Relaxed structures: P-4m2 Ga2AsP(100) [zincblende (110)] on F-43m YNiBi(110)

4 cells of Ga2AsP(100) on 3 of YNiBi(110), with [010] along [1-1-2]; the film is strained by +0.6% and +0.1% in the plane and +0.0% along its normal. The learned potential PET-MAD placed the film on the substrate, for up to three pairs of terminations. DFT then relaxed up to 6 Å on each side of the interface, with the rest of the substrate held and the rest of the film rigid, and the same atoms of each slab alone.

The strained slab of P-4m2 Ga2AsP(100) [zincblende (110)] alone (24 As, 48 Ga and 24 P atoms), relaxed in r2SCAN+rVV10:
96
Lattice="4.5449 6.4275 0 -9.0898 6.4275 0 0 0 35.84" pbc="T T F"
P -0.905 2.273 6.959
P -5.45 5.488 6.957
P 1.367 5.488 6.958
P -3.178 8.702 6.956
Ga -0.695 4.534 7.496
Ga -5.241 7.748 7.495
Ga 1.579 7.748 7.496
Ga -2.968 10.963 7.496
Ga 0.059 1.596 9.02
Ga -4.487 4.811 9.02
Ga 2.331 4.81 9.021
Ga -2.214 8.025 9.019
As -2.181 5.591 9.059
As -6.726 8.803 9.058
As 0.091 8.804 9.059
As -4.453 12.016 9.059
P -1.026 2.362 11.016
Ga -0.99 4.747 11.029
P -5.571 5.576 11.016
P 1.246 5.576 11.016
Ga -5.536 7.962 11.027
Ga 1.282 7.962 11.028
P -3.298 8.789 11.016
Ga -3.263 11.175 11.028
Ga 0.067 1.596 12.971
Ga -4.478 4.81 12.971
Ga 2.34 4.81 12.971
As -2.174 5.588 12.972
Ga -2.205 8.024 12.971
As -6.719 8.802 12.972
As 0.098 8.802 12.972
As -4.447 12.016 12.972
P -1.046 2.363 14.926
Ga -1.01 4.742 14.928
P -5.591 5.577 14.926
P 1.226 5.577 14.926
Ga -5.555 7.956 14.928
Ga 1.262 7.956 14.928
P -3.319 8.79 14.926
Ga -3.282 11.17 14.928
Ga 0.067 1.596 16.883
Ga -4.478 4.81 16.883
Ga 2.34 4.81 16.883
As -2.174 5.588 16.884
Ga -2.205 8.024 16.883
As -6.719 8.802 16.884
As 0.098 8.802 16.884
As -4.447 12.016 16.884
P -1.046 2.363 18.838
Ga -1.01 4.742 18.839
P -5.591 5.577 18.838
P 1.226 5.577 18.838
Ga -5.555 7.956 18.839
Ga 1.262 7.956 18.839
P -3.319 8.79 18.838
Ga -3.282 11.17 18.839
Ga 0.067 1.596 20.794
Ga -4.478 4.81 20.794
Ga 2.34 4.81 20.794
As -2.174 5.588 20.796
Ga -2.205 8.024 20.794
As -6.719 8.802 20.796
As 0.098 8.802 20.796
As -4.447 12.016 20.796
P -1.046 2.363 22.75
P -5.591 5.577 22.75
P 1.226 5.577 22.75
P -3.319 8.79 22.75
Ga -1.01 4.742 22.751
Ga -5.555 7.956 22.751
Ga 1.262 7.956 22.751
Ga -3.282 11.17 22.751
Ga 0.074 1.57 24.677
Ga -4.471 4.784 24.677
Ga 2.347 4.784 24.677
As -2.155 5.557 24.733
Ga -2.198 7.997 24.677
As -6.699 8.771 24.733
As 0.118 8.771 24.733
As -4.427 11.985 24.733
P -1.045 2.364 26.628
P -5.59 5.578 26.628
P 1.228 5.578 26.628
P -3.317 8.792 26.628
Ga -1.007 4.746 26.766
Ga -5.552 7.96 26.766
Ga 1.266 7.96 26.766
Ga -3.279 11.174 26.766
Ga 0.403 1.344 28.155
Ga -4.142 4.558 28.155
Ga 2.675 4.558 28.155
Ga -1.87 7.772 28.155
As -2.043 5.485 28.884
As -6.588 8.699 28.884
As 0.23 8.699 28.884
As -4.315 11.912 28.884

The interface (24 As, 30 Bi, 48 Ga, 30 Ni, 24 P and 30 Y atoms), relaxed in r2SCAN+rVV10:
186
Lattice="4.5449 6.4275 0 -9.0898 6.4275 0 0 0 57.6" pbc="T T F"
Bi -6.817 6.468 6.532
Bi -2.272 6.468 6.532
Bi 2.273 6.468 6.532
Y -2.275 3.206 6.703
Y -6.82 9.633 6.703
Y -2.275 9.633 6.703
Ni -0.003 1.529 6.857
Ni -4.548 7.956 6.857
Ni -0.003 7.956 6.857
Bi -4.548 3.231 8.94
Bi -0.003 3.231 8.94
Ni -6.818 4.821 8.91
Ni -2.273 4.821 8.91
Ni 2.272 4.821 8.91
Y -4.546 6.426 8.92
Y -0.001 6.426 8.92
Y 4.544 6.426 8.92
Bi -4.548 9.659 8.94
Ni 0 1.607 11.217
Y -2.272 3.214 11.217
Y 2.272 3.214 11.217
Bi -6.817 6.428 11.217
Bi -2.273 6.428 11.217
Bi 2.273 6.427 11.217
Ni -4.545 8.034 11.217
Ni 0 8.034 11.217
Y -2.272 9.641 11.217
Y 0 0 13.49
Bi -4.545 3.214 13.49
Bi 0 3.214 13.49
Ni -6.817 4.821 13.49
Ni -2.272 4.821 13.49
Ni 2.272 4.821 13.49
Y -4.545 6.428 13.49
Y 0 6.428 13.49
Bi -4.545 9.641 13.49
Ni 0 1.607 15.762
Y -2.272 3.214 15.762
Y 2.273 3.214 15.762
Bi -6.817 6.428 15.762
Bi -2.273 6.428 15.762
Bi 2.273 6.427 15.762
Ni -4.545 8.034 15.762
Ni 0 8.034 15.762
Y -2.272 9.641 15.762
Y 0 0 18.035
Bi -4.545 3.214 18.035
Bi 0 3.214 18.035
Ni -6.817 4.821 18.035
Ni -2.272 4.821 18.035
Ni 2.272 4.821 18.035
Y -4.545 6.428 18.035
Y 0 6.428 18.035
Bi -4.545 9.641 18.035
Ni 0 1.607 20.307
Y -2.272 3.214 20.307
Y 2.273 3.214 20.307
Bi -6.817 6.428 20.307
Bi -2.273 6.428 20.307
Bi 2.273 6.427 20.307
Ni -4.545 8.034 20.307
Ni 0 8.034 20.307
Y -2.272 9.641 20.307
Ni -6.831 4.837 22.529
Ni -2.259 4.826 22.545
Bi 0.041 3.21 22.585
Ni 2.27 4.819 22.639
Y -4.535 6.439 22.556
Y 0.023 6.413 22.605
Y 4.506 6.438 22.612
Bi -0.011 9.634 22.553
Bi -4.59 9.655 22.562
Y -2.256 3.178 24.716
Y -2.322 9.612 24.74
Bi -6.811 6.443 24.772
Bi -2.296 6.417 24.84
Ni -4.572 8.088 24.808
Ni 0.019 1.63 24.895
Ni -0.011 7.968 24.884
Y 2.272 3.245 24.995
Bi 2.286 6.425 25.051
Bi -4.532 3.344 26.782
Ni -6.702 4.838 26.99
Ni -2.419 4.906 27.043
Bi -0.322 3.317 27.139
Y -4.652 6.589 27.076
Bi -4.391 9.72 27.154
Y -8.686 6.569 27.301
Ni 2.23 4.945 27.379
Y -0.191 6.516 27.352
Ga -5.863 4.897 29.246
As -3.157 5.599 29.214
As -0.838 8.784 29.328
As 3.414 5.715 29.443
Ga -3.215 8.104 29.401
As -7.378 8.386 29.417
Ga 1.337 4.387 29.517
Ga -0.714 1.729 29.665
Ga -2.087 4.849 31.315
P 0.199 5.483 31.306
Ga 0.346 7.876 31.274
Ga -4.319 11.166 31.332
P -2.056 2.472 31.398
P -6.596 5.457 31.439
P -4.271 8.789 31.41
Ga -6.431 7.797 31.493
Ga -0.93 1.587 33.323
As 1.387 2.336 33.324
Ga -5.48 4.697 33.347
Ga 1.32 4.769 33.31
As -3.21 5.585 33.326
As 3.615 5.576 33.304
Ga -3.17 8.014 33.342
As -0.842 8.698 33.277
P -2.036 2.334 35.274
Ga -2 4.713 35.276
P -6.581 5.548 35.274
P 0.237 5.548 35.274
Ga -6.545 7.927 35.276
Ga 0.273 7.927 35.276
P -4.308 8.761 35.274
Ga -4.272 11.141 35.276
Ga -0.922 1.567 37.23
As 1.381 2.345 37.232
Ga -5.467 4.781 37.23
Ga 1.35 4.781 37.23
As -3.164 5.559 37.232
As 3.654 5.559 37.232
Ga -3.195 7.994 37.23
As -0.891 8.773 37.232
P -2.036 2.334 39.186
Ga -2 4.713 39.187
P -6.581 5.548 39.186
P 0.237 5.548 39.186
Ga -6.545 7.927 39.187
Ga 0.273 7.927 39.187
P -4.308 8.761 39.186
Ga -4.272 11.141 39.187
Ga -0.922 1.567 41.142
As 1.381 2.345 41.143
Ga -5.467 4.781 41.142
Ga 1.35 4.781 41.142
As -3.164 5.559 41.143
As 3.654 5.559 41.143
Ga -3.195 7.994 41.142
As -0.891 8.773 41.143
P -2.036 2.334 43.098
Ga -2 4.713 43.099
P -6.581 5.548 43.098
P 0.237 5.548 43.098
Ga -6.545 7.927 43.099
Ga 0.273 7.927 43.099
P -4.308 8.761 43.098
Ga -4.272 11.141 43.099
Ga -0.922 1.567 45.054
As 1.381 2.345 45.055
Ga -5.467 4.781 45.054
Ga 1.35 4.781 45.054
As -3.164 5.559 45.055
As 3.654 5.559 45.055
Ga -3.195 7.994 45.054
As -0.891 8.773 45.055
P -2.014 2.333 47.01
Ga -1.98 4.718 46.999
P -6.559 5.546 47.01
P 0.259 5.546 47.01
Ga -6.525 7.932 46.999
Ga 0.292 7.932 46.999
P -4.286 8.76 47.01
Ga -4.253 11.146 46.999
Ga -0.93 1.566 49.006
As 1.375 2.347 48.968
Ga -5.475 4.78 49.006
Ga 1.342 4.78 49.006
As -3.17 5.561 48.968
As 3.647 5.561 48.968
Ga -3.203 7.994 49.006
As -0.898 8.775 48.968
Ga -1.678 4.511 50.531
Ga -6.223 7.725 50.531
Ga 0.594 7.725 50.531
Ga -3.951 10.939 50.531
P -1.889 2.249 51.068
P -6.434 5.463 51.068
P 0.383 5.463 51.068
P -4.162 8.677 51.068

The strained slab of P-4m2 Ga2AsP(100) [zincblende (110)] alone (24 As, 48 Ga and 24 P atoms), relaxed in r2SCAN+rVV10:
96
Lattice="4.5449 6.4275 0 -9.0898 6.4275 0 0 0 35.84" pbc="T T F"
As 3.76 5.451 6.95
As 1.488 2.238 6.95
As -3.057 5.451 6.95
As -0.784 8.664 6.95
Ga -0.608 1.309 7.692
Ga -5.153 4.522 7.692
Ga 1.665 4.523 7.693
Ga -2.88 7.736 7.693
Ga -2.016 4.717 9.068
Ga -6.561 7.93 9.068
Ga 0.257 7.931 9.068
Ga -4.289 11.144 9.068
P -2.054 2.334 9.207
P -6.6 5.548 9.207
P 0.218 5.548 9.207
P -4.327 8.761 9.207
As 1.38 2.317 11.1
As -3.165 5.531 11.1
As 3.652 5.531 11.1
As -0.893 8.745 11.1
Ga -0.937 1.545 11.164
Ga -5.482 4.759 11.163
Ga 1.336 4.759 11.164
Ga -3.209 7.973 11.164
P -2.053 2.33 13.089
Ga -2.016 4.71 13.09
P -6.598 5.544 13.089
P 0.22 5.544 13.089
Ga -6.561 7.923 13.09
Ga 0.256 7.923 13.09
P -4.325 8.758 13.089
Ga -4.289 11.137 13.09
Ga -0.939 1.563 15.045
As 1.364 2.341 15.046
Ga -5.484 4.777 15.045
Ga 1.333 4.777 15.045
As -3.181 5.555 15.046
As 3.637 5.555 15.046
Ga -3.211 7.991 15.045
As -0.908 8.769 15.046
P -2.053 2.33 17.001
Ga -2.016 4.71 17.002
P -6.598 5.544 17.001
P 0.22 5.544 17.001
Ga -6.561 7.923 17.002
Ga 0.256 7.923 17.002
P -4.325 8.758 17.001
Ga -4.289 11.137 17.002
Ga -0.939 1.563 18.957
As 1.364 2.341 18.958
Ga -5.484 4.777 18.957
Ga 1.333 4.777 18.957
As -3.181 5.555 18.958
As 3.637 5.555 18.958
Ga -3.211 7.991 18.957
As -0.908 8.769 18.958
P -2.053 2.33 20.913
Ga -2.016 4.71 20.914
P -6.598 5.544 20.913
P 0.22 5.544 20.913
Ga -6.561 7.923 20.914
Ga 0.256 7.923 20.914
P -4.325 8.758 20.913
Ga -4.289 11.137 20.914
Ga -0.939 1.563 22.869
As 1.364 2.341 22.87
Ga -5.484 4.777 22.869
Ga 1.333 4.777 22.869
As -3.181 5.555 22.87
As 3.637 5.555 22.87
Ga -3.211 7.991 22.869
As -0.908 8.769 22.87
P -2.031 2.329 24.825
Ga -1.997 4.714 24.814
P -6.575 5.543 24.825
P 0.242 5.543 24.825
Ga -6.542 7.928 24.814
Ga 0.275 7.928 24.814
P -4.303 8.757 24.825
Ga -4.269 11.142 24.814
Ga -0.947 1.563 26.821
As 1.358 2.344 26.783
Ga -5.492 4.776 26.821
Ga 1.325 4.776 26.821
As -3.187 5.557 26.783
As 3.631 5.557 26.783
Ga -3.22 7.99 26.821
As -0.914 8.771 26.783
Ga -1.695 4.507 28.346
Ga -6.24 7.721 28.346
Ga 0.577 7.721 28.346
Ga -3.968 10.935 28.346
P -1.906 2.245 28.883
P -6.451 5.459 28.883
P 0.366 5.459 28.883
P -4.179 8.673 28.883
